Relaxed point defects in KPrMo2O8 (I-4)

Each is one defect in a periodic cell, named by the atoms that it adds and removes. Nearby atoms may have rearranged, and its site needn't be the most stable one. Unless it was free, the lattice is the bulk crystal's, which may come from another functional.

One O vacancy (K5Mo10O39Pr5, charge +2), loosely relaxed in r2SCAN:
59
Lattice="8.1176 2.7059 -5.9611 -2.7059 8.1176 -5.9611 8.1176 2.7059 5.9611" pbc="T T T"
O 4.142 10.235 -10.818
O 6.573 9.018 -9.726
Mo 5.342 8.128 -8.819
Pr 8.075 10.817 -8.838
O 6.207 6.826 -7.99
O 4.404 9.28 -7.808
O 1.798 9.414 -7.229
O 3.405 6.823 -7.04
O 8.793 6.9 -6.968
O 7.369 9.387 -6.982
Mo 2.574 8.163 -6.275
Mo 8.157 2.757 -5.874
K 5.395 5.396 -5.94
Mo 8.09 8.151 -5.939
K 10.897 10.884 -5.939
O 1.438 7.64 -5.069
O 3.665 9.211 -5.067
O 6.816 7.462 -4.914
O 9.343 8.878 -4.909
O 9.432 3.439 -4.832
O 1.518 4.723 -3.86
O 9.365 6.296 -3.942
O 3.991 6.475 -3.874
O 9.281 11.704 -3.942
O 6.814 4.685 -3.789
O 6.863 9.988 -3.768
O 12.244 10.022 -3.844
Pr 10.722 8.183 -3.08
Pr 5.408 2.799 -2.988
Mo 8.194 5.413 -2.963
Mo 2.77 5.554 -2.946
Mo 8.116 10.899 -2.909
Pr 5.688 7.971 -2.82
O 3.665 9.268 -2.267
O 9.015 4.138 -2.06
O 3.613 4.276 -2.054
O 1.867 6.772 -2.029
O 7.482 6.671 -1.936
O 9.06 9.694 -1.933
O 10.482 6.701 -1.153
O 4.823 6.675 -0.978
O 6.066 4.05 -0.884
O 11.463 4.044 -0.877
O 15.617 6.74 -0.931
O 6.106 9.58 -0.943
K 2.695 2.772 0.012
Mo 10.878 5.427 0.037
K 8.244 2.825 0.051
Mo 5.423 5.389 0.087
K 8.154 8.135 0.108
O 9.476 4.953 1.014
O 4.109 4.772 1.114
O 6.71 6.048 1.1
O 12.166 6.104 1.056
O 4.01 2.103 2.449
Mo 5.75 2.073 2.365
O 6.531 3.628 2.359
Pr 8.137 5.506 3.054
O 9.953 4.071 3.882

One O vacancy (K5Mo10O39Pr5, charge +1, atomic moments summing to 0.9 μB), loosely relaxed in r2SCAN:
59
Lattice="8.1176 2.7059 -5.9611 -2.7059 8.1176 -5.9611 8.1176 2.7059 5.9611" pbc="T T T"
O 6.617 8.987 -9.772
Mo 5.353 8.151 -8.857
Pr 8.089 10.814 -8.868
O 6.226 6.873 -7.98
O 4.514 9.436 -7.96
O 1.664 9.374 -7.357
O 3.54 6.877 -7.116
O 7.427 9.404 -6.954
O 8.787 6.873 -6.942
Mo 2.353 7.966 -6.345
K 10.903 10.903 -5.983
Mo 8.118 2.775 -5.865
K 5.391 5.436 -5.916
Mo 8.127 8.153 -5.922
O 3.452 9.216 -5.191
O 1.286 7.587 -4.967
O 6.828 7.512 -4.89
O 9.406 8.859 -4.91
O 12.218 12.942 -4.877
O 9.358 3.489 -4.804
O 9.283 11.69 -3.98
O 9.368 6.314 -3.914
O 4.003 6.457 -3.851
O 12.254 10.039 -3.887
O 1.526 4.679 -3.839
O 6.824 4.674 -3.788
O 7.011 9.976 -3.6
Pr 10.778 8.2 -3.054
Mo 8.199 5.403 -2.952
Pr 5.398 2.773 -2.932
Mo 2.771 5.542 -2.939
Pr 5.69 7.998 -2.798
Mo 8.22 10.99 -2.79
O 3.673 9.215 -2.368
O 9.024 4.143 -2.037
O 3.622 4.293 -2.013
O 1.866 6.745 -2.012
O 7.467 6.646 -1.919
O 9.154 9.683 -1.808
O 10.493 6.731 -1.13
O 4.829 6.681 -0.96
O 15.572 6.738 -0.951
O 6.097 4.068 -0.879
O 11.475 4.069 -0.876
O 6.104 9.598 -0.906
K 2.709 2.758 0.032
Mo 10.877 5.437 0.047
K 8.254 2.758 0.087
Mo 5.429 5.388 0.093
K 8.145 8.085 0.126
O 9.455 4.951 0.986
O 4.123 4.755 1.122
O 6.698 6.067 1.112
O 12.153 6.106 1.086
Mo 5.714 2.041 2.268
O 6.592 3.571 2.26
O 3.972 2.097 2.45
Pr 8.092 5.495 3.045
O 9.927 4.159 3.85

One Pr vacancy (K5Mo10O40Pr4, charge -3), loosely relaxed in r2SCAN:
59
Lattice="8.1176 2.7059 -5.9611 -2.7059 8.1176 -5.9611 8.1176 2.7059 5.9611" pbc="T T T"
O 6.716 8.967 -9.829
Mo 5.362 8.244 -8.899
Pr 8.119 10.798 -8.942
O 4.557 9.564 -8.015
O 6.129 7.24 -7.75
O 3.381 6.834 -6.977
O 2.029 9.403 -6.978
O 7.477 9.621 -6.87
O 8.828 7.117 -6.829
K 5.577 5.421 -6.052
Mo 2.704 8.118 -5.966
K 10.822 10.825 -5.965
Mo 8.066 8.287 -5.839
Mo 13.578 13.361 -5.838
O 1.421 7.443 -4.955
O 3.987 8.793 -4.951
O 9.428 3.358 -4.863
O 6.805 7.471 -4.863
O 9.328 8.974 -4.759
O 12.319 12.673 -4.756
O 1.835 4.693 -4.195
O 6.893 4.534 -3.91
O 4.157 6.265 -3.911
O 9.343 6.288 -3.91
O 6.813 9.976 -3.868
O 12.233 9.973 -3.773
O 9.412 11.676 -3.771
Pr 5.387 2.703 -2.989
Mo 8.118 5.411 -2.984
Mo 2.832 5.459 -3.038
Pr 5.409 8.145 -2.979
Pr 10.847 8.122 -2.99
Mo 8.165 10.7 -2.936
O 1.855 6.703 -2.201
O 3.558 9.532 -2.199
O 3.552 4.105 -2.107
O 8.996 4.185 -2.059
O 7.24 6.638 -2.06
O 12.679 6.717 -2.104
O 8.971 9.378 -2.055
O 11.679 4.201 -1.212
O 4.558 6.625 -1.207
O 6.06 4.105 -1.107
O 10.172 6.719 -1.111
O 15.519 6.412 -0.866
O 6.051 9.321 -0.908
K 2.541 2.699 -0.093
Mo 5.244 5.364 -0.127
Mo 10.994 5.462 -0.132
K 8.107 2.871 0.083
K 8.125 7.955 0.079
O 9.825 4.697 0.859
O 3.907 4.773 0.9
O 6.413 6.127 0.864
O 12.328 6.053 0.898
O 6.283 3.428 1.773
O 3.963 1.851 2.046
Mo 5.284 2.659 2.925
O 10.102 3.585 4.174

One Mo vacancy (K5Mo9O40Pr5, charge -6), loosely relaxed in r2SCAN:
59
Lattice="8.1176 2.7059 -5.9611 -2.7059 8.1176 -5.9611 8.1176 2.7059 5.9611" pbc="T T T"
O 4.197 9.565 -10.244
O 6.78 9.15 -9.773
Mo 5.252 8.386 -9.147
Pr 8.131 11.025 -8.92
O 6.219 7.009 -8.315
O 4.522 9.212 -7.73
O 8.758 6.874 -7.065
O 7.498 9.498 -7.013
O 3.401 6.757 -6.844
O 2.03 9.419 -6.842
K 5.481 5.33 -6.009
Mo 8.133 8.182 -6.025
K 5.413 10.823 -5.962
Mo 2.769 8.103 -5.904
K 10.905 10.891 -5.917
O 6.818 7.442 -5.087
O 9.48 8.809 -5.085
O 1.462 7.478 -4.864
O 4.083 8.738 -4.915
O 9.332 3.965 -4.283
O 7.027 9.932 -4.196
O 1.433 4.631 -3.924
O 3.984 6.193 -3.922
O 9.388 6.462 -3.871
O 12.265 9.774 -3.878
O 6.751 4.38 -3.81
O 9.232 11.63 -3.612
Mo 8.279 5.144 -3.184
Pr 5.399 2.508 -2.956
Mo 2.708 5.412 -2.982
Pr 5.611 8.101 -3.009
Pr 10.826 8.118 -2.983
Mo 7.854 10.664 -2.782
O 7.31 6.522 -2.355
O 3.741 9.457 -2.153
O 12.482 6.68 -2.091
O 9.171 9.557 -2.09
O 3.488 4.136 -2.042
O 1.925 6.688 -2.043
O 9.007 4.318 -1.768
O 6.673 9.61 -1.687
O 4.771 6.656 -1.103
O 6.033 4.035 -1.05
O 11.5 4.113 -0.88
O 10.133 6.774 -0.88
Mo 5.397 5.35 -0.063
K 8.051 8.2 -0.05
K 2.624 2.639 0.046
Mo 10.761 5.427 0.061
O 4.052 4.718 0.878
O 6.712 6.089 0.877
O 9.444 4.792 1.047
O 12.068 6.053 1.1
O 6.508 3.595 1.765
O 4.305 1.898 2.353
Pr 7.917 5.425 2.954
Mo 5.683 2.868 3.181
O 9.795 4.074 3.804
O 6.862 3.92 4.281

One Mo vacancy (K5Mo9O40Pr5, charge -5, atomic moments summing to 0.8 μB), relaxed in r2SCAN:
59
Lattice="8.1176 2.7059 -5.9611 -2.7059 8.1176 -5.9611 8.1176 2.7059 5.9611" pbc="T T T"
O 4.166 9.554 -10.248
O 6.749 9.203 -9.774
Mo 5.243 8.406 -9.133
Pr 8.158 11.009 -8.896
O 6.226 7.029 -8.345
O 4.515 9.226 -7.726
O 8.757 6.875 -7.077
O 7.499 9.496 -7.012
O 3.387 6.76 -6.856
O 2.018 9.411 -6.838
K 5.47 5.334 -5.99
Mo 8.135 8.178 -6.03
Mo 2.766 8.101 -5.9
K 10.902 10.88 -5.935
O 6.827 7.429 -5.09
O 9.477 8.794 -5.072
O 1.464 7.48 -4.852
O 4.082 8.737 -4.916
O 9.362 3.976 -4.288
O 7.012 9.924 -4.201
O 1.429 4.634 -3.924
O 3.986 6.19 -3.922
O 9.403 6.435 -3.858
O 12.252 9.798 -3.865
O 6.782 4.328 -3.81
O 9.209 11.637 -3.582
Mo 8.287 5.125 -3.17
Mo 2.707 5.412 -2.983
Pr 5.599 8.078 -3.031
Pr 10.825 8.119 -2.983
Pr 5.371 2.521 -2.934
Mo 7.832 10.654 -2.795
O 7.305 6.503 -2.385
O 3.793 9.487 -2.153
O 12.508 6.694 -2.105
O 9.145 9.544 -2.103
O 3.485 4.134 -2.042
O 1.928 6.691 -2.043
O 9.016 4.303 -1.765
O 6.683 9.58 -1.68
O 4.774 6.655 -1.115
O 6.032 4.036 -1.049
O 11.512 4.121 -0.876
O 10.148 6.771 -0.894
Mo 5.395 5.353 -0.067
K 2.628 2.649 0.026
K 8.119 2.706 -0.001
K 8.061 8.196 -0.032
Mo 10.765 5.43 0.064
O 4.055 4.732 0.891
O 6.705 6.1 0.872
O 9.446 4.793 1.045
O 12.067 6.052 1.112
O 6.523 3.603 1.762
O 4.324 1.892 2.382
Pr 7.933 5.453 2.931
Mo 5.701 2.874 3.167
O 9.742 4.044 3.805
O 6.849 3.951 4.285

One interstitial O atom (K5Mo10O41Pr5, charge -2), loosely relaxed in r2SCAN:
61
Lattice="8.1176 2.7059 -5.9611 -2.7059 8.1176 -5.9611 8.1176 2.7059 5.9611" pbc="T T T"
Mo 5.338 10.761 -11.822
O 6.716 8.916 -9.883
Mo 5.389 8.173 -8.96
Pr 8.114 10.792 -9.004
O 4.474 9.499 -8.222
O 6.104 7.095 -7.786
O 3.091 6.916 -7.089
O 7.372 9.448 -7.115
O 0.198 8.036 -6.869
O 2.233 9.671 -6.691
Mo 8.043 8.022 -6.28
K 5.372 5.408 -5.971
K 5.356 10.763 -6.013
K 10.846 10.801 -6.015
Mo 2.694 8.165 -5.886
O 9.433 8.605 -5.378
O 6.864 7.539 -5.049
O 4.161 8.616 -5.019
O 12.035 12.909 -4.97
O 9.251 3.384 -4.776
O 1.611 7.365 -4.699
O 1.626 4.528 -4.024
O 9.254 6.22 -3.988
O 12.388 9.913 -3.964
O 6.753 4.496 -3.877
O 4.124 6.281 -3.797
O 9.821 10.914 -3.433
O 6.423 10.689 -3.337
Pr 10.53 8.353 -3.231
Mo 8.085 5.298 -3.026
Mo 2.74 5.485 -3.028
Pr 5.118 2.588 -2.927
Pr 5.71 8.221 -2.939
O 2.604 1.855 -2.758
O 8.228 8.89 -2.833
Mo 8.164 10.78 -2.64
O 3.632 9.415 -2.239
O 9.013 4.114 -2.086
O 1.779 6.635 -2.075
O 3.533 4.298 -2.001
O 7.28 6.491 -2.018
O 12.803 6.45 -1.893
O 0.52 3.963 -1.319
O 10.272 6.8 -1.289
O 11.583 4.066 -1.195
O 6.029 4.122 -1.015
O 4.834 6.724 -0.964
O 5.946 9.357 -0.759
Mo 10.893 5.448 -0.307
K 2.591 2.675 -0.073
K 8.222 8.103 -0.059
Mo 5.424 5.4 0.047
O 9.531 4.807 0.593
O 12.093 5.93 0.904
O 4.07 4.756 1.029
O 6.777 5.999 1.058
O 4.106 1.841 2.02
O 6.556 3.525 1.976
Pr 8.439 5.063 2.742
Mo 5.413 2.606 2.953
O 7.64 3.898 4.867

One interstitial O atom (K5Mo10O41Pr5, charge -1, atomic moments summing to 0.8 μB), loosely relaxed in r2SCAN:
61
Lattice="8.1176 2.7059 -5.9611 -2.7059 8.1176 -5.9611 8.1176 2.7059 5.9611" pbc="T T T"
O 6.696 8.931 -9.919
Mo 5.408 8.094 -9.035
Pr 8.123 10.793 -8.972
O 6.209 6.828 -8.092
O 4.574 9.357 -8.134
O 8.713 6.771 -7.08
O 3.213 6.901 -7.108
O 0.534 7.818 -7.064
O 7.426 9.393 -7.057
O 2.263 9.691 -6.782
Mo 8.131 8.097 -6.064
K 5.359 5.445 -5.995
Mo 2.644 8.152 -5.972
K 5.372 10.742 -6
K 10.8 10.845 -5.997
Mo 13.486 13.51 -5.935
O 9.492 8.702 -5.133
O 6.879 7.5 -4.955
O 4.061 8.61 -4.998
O 9.37 3.357 -4.922
O 12.183 12.853 -4.922
O 1.556 7.42 -4.745
O 6.849 4.54 -3.962
O 12.288 9.95 -4.009
O 1.476 4.524 -3.935
O 4.036 6.187 -3.851
O 9.355 6.223 -3.916
O 6.714 10.118 -3.75
O 9.478 11.499 -3.748
Pr 10.835 8.094 -3.088
Pr 5.375 2.691 -2.972
Mo 2.711 5.392 -2.996
Mo 8.099 5.365 -3.011
Pr 5.478 8.132 -3.002
Mo 8.096 10.843 -2.839
O 8.733 8.99 -2.568
O 3.537 4.143 -2.055
O 8.955 4.113 -2.098
O 1.843 6.613 -2.052
O 7.24 6.591 -2.076
O 12.727 6.664 -2.091
O 3.547 9.53 -2.142
O 11.502 4.109 -1.096
O 6.13 4.181 -1.129
O 15.578 6.65 -1.067
O 4.716 6.712 -1.065
O 10.215 6.702 -1.095
O 5.993 9.486 -0.96
Mo 5.418 5.419 -0.078
Mo 10.81 5.389 -0.073
K 8.182 8.123 -0.061
K 2.648 2.673 -0.043
O 4.161 4.694 0.939
O 9.467 4.744 0.863
O 12.078 5.982 1.025
O 6.682 6.098 0.969
O 4.119 1.872 2.04
O 6.646 3.521 1.989
Mo 5.406 2.689 2.935
Pr 8.092 5.39 2.89
O 10.001 4.259 3.661

One interstitial K atom (K6Mo10O40Pr5, charge +1), relaxed in r2SCAN:
61
Lattice="8.1176 2.7059 -5.9611 -2.7059 8.1176 -5.9611 8.1176 2.7059 5.9611" pbc="T T T"
O 6.58 8.915 -9.87
Mo 5.353 8.05 -8.952
Pr 8.13 10.848 -8.914
O 6.268 6.839 -8.041
O 4.524 9.307 -8.028
O 7.389 9.454 -6.989
O 3.401 6.879 -6.92
O 2.07 9.459 -6.945
O 8.684 6.939 -6.756
K 5.442 5.36 -5.993
Mo 8.118 2.73 -5.874
Mo 2.716 8.179 -5.906
K 10.826 11.015 -5.939
Mo 7.855 8.2 -5.829
O 9.455 3.326 -4.868
O 1.436 7.473 -4.9
O 6.516 7.508 -4.928
O 12.211 12.893 -4.871
O 3.935 8.892 -4.844
O 9.022 8.932 -4.677
O 1.416 4.547 -4.008
O 6.978 4.605 -3.969
O 4.007 6.293 -4.036
O 9.413 6.326 -3.857
O 12.215 9.83 -3.888
O 9.388 11.67 -3.888
O 6.743 9.993 -3.805
Mo 2.728 5.415 -3.204
Pr 5.432 2.706 -2.985
Mo 8.155 5.435 -2.959
Mo 8.097 10.828 -3.005
Pr 5.332 8.174 -2.908
Pr 10.718 8.175 -2.723
O 3.525 4.196 -2.179
O 1.948 6.655 -2.197
O 9.039 4.182 -2.067
O 7.279 6.713 -2.07
O 12.66 6.739 -2.122
O 3.469 9.647 -2.035
O 8.936 9.652 -1.977
O 6.365 4.19 -1.289
O 11.496 4.169 -0.99
O 6.007 9.567 -0.967
O 4.856 6.678 -0.913
O 10.089 6.696 -0.949
O 15.654 6.746 -0.937
Mo 5.797 5.391 -0.101
K 2.755 5.451 -0.08
K 2.689 2.551 0.028
K 8.11 2.704 0.007
K 8.071 8.229 0.011
Mo 10.8 5.408 0.06
O 4.711 4.495 0.947
O 7.037 6.041 0.963
O 9.595 4.653 1.106
O 12.073 6.127 1.074
O 4.154 1.888 2.061
O 6.839 3.559 2.193
Mo 5.418 2.782 2.937
Pr 8.167 5.412 3.04
O 10.025 3.995 3.879

One interstitial Pr atom (K5Mo10O40Pr6, charge +3), loosely relaxed in r2SCAN:
61
Lattice="8.1176 2.7059 -5.9611 -2.7059 8.1176 -5.9611 8.1176 2.7059 5.9611" pbc="T T T"
O 4.112 10.24 -10.794
O 6.503 8.816 -9.883
Mo 5.28 7.927 -9.018
Pr 8.123 10.812 -8.88
O 6.233 6.766 -8.09
O 4.446 9.177 -8.096
O 7.594 4.089 -6.882
O 7.381 9.467 -6.87
O 3.376 6.907 -6.827
O 2.048 9.451 -6.849
O 8.875 7.194 -6.549
K 5.436 5.342 -6.004
Mo 8.128 2.738 -5.879
K 10.796 11.243 -5.925
Mo 2.701 8.189 -5.801
Mo 7.875 8.343 -5.618
O 9.53 3.198 -4.901
O 6.601 7.416 -4.856
O 3.973 8.903 -4.813
O 1.514 7.377 -4.722
O 9.295 9.035 -4.626
O 7.129 4.661 -4.115
O 1.371 4.549 -3.96
O 4.011 6.26 -4.02
O 12.146 9.637 -3.98
O 6.905 9.841 -4.013
O 9.448 11.68 -3.803
O 9.372 6.431 -3.749
Mo 2.687 5.45 -3.211
Mo 8.102 10.817 -3.054
Pr 5.43 2.657 -2.968
Mo 8.14 5.424 -2.941
Pr 5.315 8.208 -2.925
Pr 10.64 8.193 -2.525
O 9.082 4.146 -2.174
O 12.574 6.731 -2.158
O 3.443 4.282 -2.081
O 3.445 9.665 -2.057
O 2.018 6.645 -2.034
O 7.128 6.647 -1.953
O 8.854 9.694 -1.926
O 6.557 4.219 -1.553
O 11.446 4.194 -0.99
O 4.737 6.744 -0.958
O 5.947 9.567 -1.003
O 9.972 6.665 -0.846
Mo 6.003 5.509 -0.432
K 2.574 2.46 -0.002
K 8.043 2.697 -0.029
Pr 2.909 5.576 -0.026
Mo 10.76 5.391 0.111
K 8.041 8.311 0.06
O 4.835 4.487 0.451
O 7.082 6.003 0.836
O 12.041 6.104 1.124
O 9.593 4.567 1.152
O 4.138 1.88 1.995
O 6.732 3.602 2.153
Mo 5.36 2.776 2.923
Pr 8.111 5.37 2.994
O 9.939 3.927 3.8

One interstitial Pr atom (K5Mo10O40Pr6, charge +2, atomic moments summing to 0.9 μB), loosely relaxed in r2SCAN:
61
Lattice="8.1176 2.7059 -5.9611 -2.7059 8.1176 -5.9611 8.1176 2.7059 5.9611" pbc="T T T"
O 4.072 10.271 -10.784
O 6.496 8.852 -9.856
Mo 5.281 7.979 -8.957
Pr 8.186 10.786 -8.866
O 6.237 6.791 -8.053
O 4.447 9.234 -8.034
O 7.605 4.089 -6.85
O 3.406 6.886 -6.878
O 2.02 9.426 -6.879
O 7.358 9.446 -6.883
O 8.79 7.109 -6.625
K 5.445 5.342 -5.98
Mo 2.733 8.174 -5.852
K 10.833 11.186 -5.905
Mo 8.119 2.73 -5.848
Mo 7.868 8.301 -5.658
O 9.53 3.187 -4.875
O 1.552 7.367 -4.781
O 6.608 7.413 -4.839
O 3.979 8.915 -4.849
O 9.324 8.963 -4.723
O 7.114 4.656 -4.05
O 4.125 6.308 -3.952
O 6.933 9.84 -4.027
O 1.27 4.528 -3.912
O 12.164 9.725 -3.933
O 9.422 11.694 -3.836
O 9.367 6.402 -3.749
Mo 2.701 5.435 -3.328
Mo 8.105 10.815 -3.058
Pr 5.358 2.714 -2.945
Mo 8.148 5.418 -2.894
Pr 5.294 8.176 -2.924
Pr 10.687 8.185 -2.627
O 9.095 4.138 -2.13
O 3.471 4.163 -2.137
O 1.99 6.716 -2.108
O 12.602 6.745 -2.148
O 3.453 9.667 -2.044
O 8.887 9.658 -1.976
O 7.144 6.643 -1.92
O 6.532 4.219 -1.473
O 11.481 4.211 -0.967
O 4.746 6.751 -0.95
O 5.927 9.55 -0.968
O 9.978 6.677 -0.897
Mo 5.967 5.511 -0.363
Pr 2.847 5.494 -0.28
K 2.577 2.429 0.019
K 8.067 2.714 -0.01
Mo 10.747 5.417 0.096
K 8.048 8.312 0.059
O 4.779 4.542 0.542
O 7.059 6.029 0.884
O 9.58 4.594 1.135
O 11.987 6.184 1.123
O 4.149 1.886 2.011
O 6.75 3.6 2.162
Mo 5.38 2.779 2.934
Pr 8.132 5.426 3.03
O 9.928 3.9 3.815

One interstitial Mo atom (K5Mo11O40Pr5, charge +6), loosely relaxed in r2SCAN:
61
Lattice="8.1176 2.7059 -5.9611 -2.7059 8.1176 -5.9611 8.1176 2.7059 5.9611" pbc="T T T"
Mo 5.44 10.821 -11.871
O 6.48 9.002 -9.938
Pr 8.234 10.959 -9.047
Mo 5.455 8.208 -8.799
O 4.366 9.355 -7.973
O 6.598 7.096 -7.781
O 1.574 8.853 -7.362
O 7.225 9.488 -7.414
O 3.393 6.638 -6.889
Mo 8.118 8.108 -6.779
Mo 2.66 7.977 -6.06
K 5.507 10.758 -5.939
K 5.477 5.516 -5.771
K 10.772 10.696 -5.787
O 6.945 7.783 -5.222
O 9.302 8.437 -5.223
O 3.811 8.849 -5.079
O 9.492 3.362 -4.956
O 1.449 7.398 -4.963
O 12.215 12.858 -4.935
O 1.628 4.512 -3.974
O 9.199 11.705 -4.001
O 6.999 4.521 -3.937
Mo 8.131 8.105 -3.788
O 3.762 6.395 -3.642
O 9.138 6.44 -3.591
O 7.106 9.774 -3.587
O 12.456 9.827 -3.646
Pr 5.4 2.675 -3.161
Pr 11.247 7.831 -2.884
Pr 4.999 8.372 -2.89
Mo 2.665 5.291 -2.835
Mo 7.902 5.223 -2.674
Mo 8.343 10.996 -2.707
O 7.07 7.127 -2.575
O 9.18 9.1 -2.578
O 9.042 4.045 -2.202
O 3.764 4.139 -2.027
O 13.04 6.81 -1.906
O 3.211 9.404 -1.922
O 1.528 6.41 -1.819
O 0.909 4.022 -1.442
O 6.616 4.702 -1.311
O 10.143 6.599 -1.071
O 6.078 9.59 -1.06
O 11.434 4.093 -0.969
O 15.63 6.695 -0.976
O 4.753 6.872 -0.915
K 2.634 2.751 0.025
Mo 5.491 5.565 -0.043
K 8.126 8.113 -0.02
Mo 10.798 5.383 0.051
O 4.327 4.666 0.898
O 9.45 4.734 1.011
O 12.132 6.073 1.02
O 6.664 6.176 1.08
O 3.996 2.203 2.195
O 6.825 3.215 2.175
Pr 8.025 5.256 2.892
Mo 5.421 2.7 3.112
O 9.921 4.042 3.786

One interstitial Mo atom (K5Mo11O40Pr5, charge +5, atomic moments summing to 0.9 μB), loosely relaxed in r2SCAN:
61
Lattice="8.1176 2.7059 -5.9611 -2.7059 8.1176 -5.9611 8.1176 2.7059 5.9611" pbc="T T T"
Mo 5.417 10.81 -11.869
O 6.52 8.993 -9.941
Pr 8.203 10.953 -9.039
Mo 5.478 8.204 -8.804
O 4.414 9.37 -7.973
O 6.581 7.077 -7.803
O 1.638 8.925 -7.379
O 7.237 9.479 -7.397
O 3.384 6.66 -6.891
Mo 8.13 8.113 -6.718
Mo 2.651 8.009 -6.073
K 5.525 10.757 -5.922
K 5.465 5.509 -5.797
K 10.778 10.713 -5.813
O 6.986 7.691 -5.229
O 9.264 8.531 -5.237
O 3.819 8.855 -5.082
O 9.466 3.359 -4.952
O 1.425 7.436 -4.98
O 12.21 12.836 -4.922
O 1.61 4.52 -3.984
O 7.003 4.484 -3.977
O 9.21 11.724 -4.007
O 3.779 6.379 -3.657
Mo 8.127 8.092 -3.711
O 12.46 9.84 -3.657
O 9.13 6.388 -3.578
O 7.099 9.832 -3.597
Pr 5.404 2.672 -3.107
Pr 11.206 7.884 -2.897
Pr 5.039 8.329 -2.908
Mo 2.655 5.299 -2.844
Mo 7.879 5.21 -2.703
Mo 8.332 10.991 -2.735
O 7.07 7.051 -2.467
O 9.151 9.158 -2.472
O 9.009 4.047 -2.138
O 3.727 4.129 -2.024
O 3.257 9.42 -1.953
O 12.997 6.807 -1.942
O 1.558 6.436 -1.849
O 0.911 4.041 -1.438
O 6.519 4.602 -1.363
O 11.462 4.13 -0.99
O 10.193 6.647 -1.04
O 15.603 6.673 -0.992
O 6.054 9.568 -1.045
O 4.747 6.85 -0.921
Mo 5.481 5.523 -0.075
K 2.616 2.752 0.039
K 8.125 8.109 -0.011
Mo 10.826 5.403 0.056
O 4.305 4.667 0.895
O 9.476 4.743 1.011
O 6.689 6.115 1.028
O 12.153 6.081 1.04
O 6.807 3.261 2.148
O 4.016 2.159 2.164
Pr 8.05 5.269 2.895
Mo 5.419 2.705 3.085
O 9.949 4.048 3.843

O in place of one K atom (K4Mo10O41Pr5, charge +1), loosely relaxed in r2SCAN:
60
Lattice="8.1176 2.7059 -5.9611 -2.7059 8.1176 -5.9611 8.1176 2.7059 5.9611" pbc="T T T"
O 6.682 8.857 -9.851
Mo 5.423 8.083 -8.869
Pr 7.982 10.742 -8.847
O 6.273 6.767 -8.027
O 4.654 9.387 -7.962
O 8.832 6.813 -6.955
O 1.975 9.339 -6.997
O 7.428 9.284 -6.987
O 3.436 6.903 -6.895
K 5.392 5.267 -6.02
K 10.804 10.861 -5.954
Mo 2.655 8.133 -5.902
Mo 8.106 8.068 -5.919
O 1.346 7.43 -4.974
O 12.292 12.82 -4.985
O 9.395 3.347 -4.909
O 6.817 7.369 -4.895
O 9.367 8.799 -4.912
O 3.71 9.034 -4.699
O 3.954 6.363 -3.978
O 6.815 4.486 -3.862
O 9.322 6.293 -3.855
O 6.867 10.02 -3.921
O 9.391 11.613 -3.877
O 12.204 10.026 -3.787
O 1.699 4.515 -3.666
Pr 5.488 8.186 -3.058
Pr 5.501 2.563 -2.996
Mo 8.078 5.369 -2.979
Pr 10.813 8.148 -2.99
Mo 8.123 10.795 -2.962
Mo 2.907 5.497 -2.858
O 13.054 6.664 -2.585
O 8.927 4.149 -2.057
O 1.93 6.728 -2.071
O 8.962 9.497 -2.069
O 3.612 9.654 -2.129
O 7.151 6.506 -1.965
O 4.036 4.376 -1.908
O 4.629 6.828 -1.171
O 10.421 6.724 -1.055
O 15.645 6.681 -1.066
O 6.166 9.531 -1.071
O 11.437 4.036 -0.962
O 6.175 3.798 -0.717
Mo 5.251 5.48 -0.197
K 2.686 2.696 0.012
Mo 10.857 5.374 0.031
K 8.21 7.99 0.029
Mo 5.461 10.795 -0.033
O 7.205 3.28 0.204
O 3.973 4.942 0.855
O 6.456 6.102 0.875
O 9.469 4.912 1.016
O 12.176 5.962 1.069
O 6.783 3.558 1.546
O 3.968 1.75 2.167
Mo 5.49 2.478 2.624
Pr 8.18 5.436 3.025
O 10.013 3.998 3.873

O in place of one K atom (K4Mo10O41Pr5, charge +3), loosely relaxed in r2SCAN:
60
Lattice="8.1176 2.7059 -5.9611 -2.7059 8.1176 -5.9611 8.1176 2.7059 5.9611" pbc="T T T"
O 6.682 8.828 -9.859
Mo 5.412 8.079 -8.87
Pr 7.964 10.691 -8.854
O 6.271 6.781 -8.005
O 4.656 9.395 -7.969
O 1.988 9.396 -7.01
O 8.84 6.839 -6.932
O 3.439 6.932 -6.903
O 7.414 9.289 -6.943
K 5.376 5.258 -6.026
Mo 8.096 8.068 -5.885
Mo 2.655 8.162 -5.926
K 10.744 10.872 -5.947
O 1.35 7.472 -4.993
O 12.306 12.792 -5.017
O 9.406 3.333 -4.916
O 6.816 7.343 -4.86
O 9.347 8.814 -4.871
O 3.705 9.129 -4.74
O 3.947 6.414 -3.98
O 6.853 4.433 -3.942
O 6.834 10.018 -3.922
O 9.332 11.627 -3.898
O 9.271 6.321 -3.818
O 12.204 10.02 -3.798
O 1.798 4.471 -3.654
Pr 5.501 2.519 -3.071
Pr 5.482 8.199 -3.057
Mo 8.045 5.327 -2.988
Pr 10.819 8.154 -2.987
Mo 8.094 10.791 -2.962
Mo 2.964 5.5 -2.847
O 13.083 6.692 -2.608
O 8.9 4.109 -2.076
O 1.94 6.69 -2.075
O 8.979 9.532 -2.054
O 3.567 9.655 -2.115
O 4.221 4.437 -1.911
O 7.002 6.34 -1.923
O 10.406 6.713 -1.064
O 4.608 6.926 -1.088
O 6.186 9.541 -1.096
O 11.374 4.019 -0.98
O 6.367 3.719 -0.654
Mo 5.249 5.526 -0.242
K 2.671 2.704 0.028
Mo 10.818 5.359 0.02
K 8.217 7.975 0.019
Mo 5.475 10.794 -0.05
O 7.25 3.247 0.284
O 4.015 4.926 0.819
O 6.487 6.064 0.854
O 9.403 4.903 0.991
O 12.165 5.925 1.034
O 6.818 3.629 1.538
O 3.929 1.767 2.223
Mo 5.459 2.475 2.639
Pr 8.192 5.489 3.061
O 10.005 4.002 3.882
O 7.539 3.974 4.877
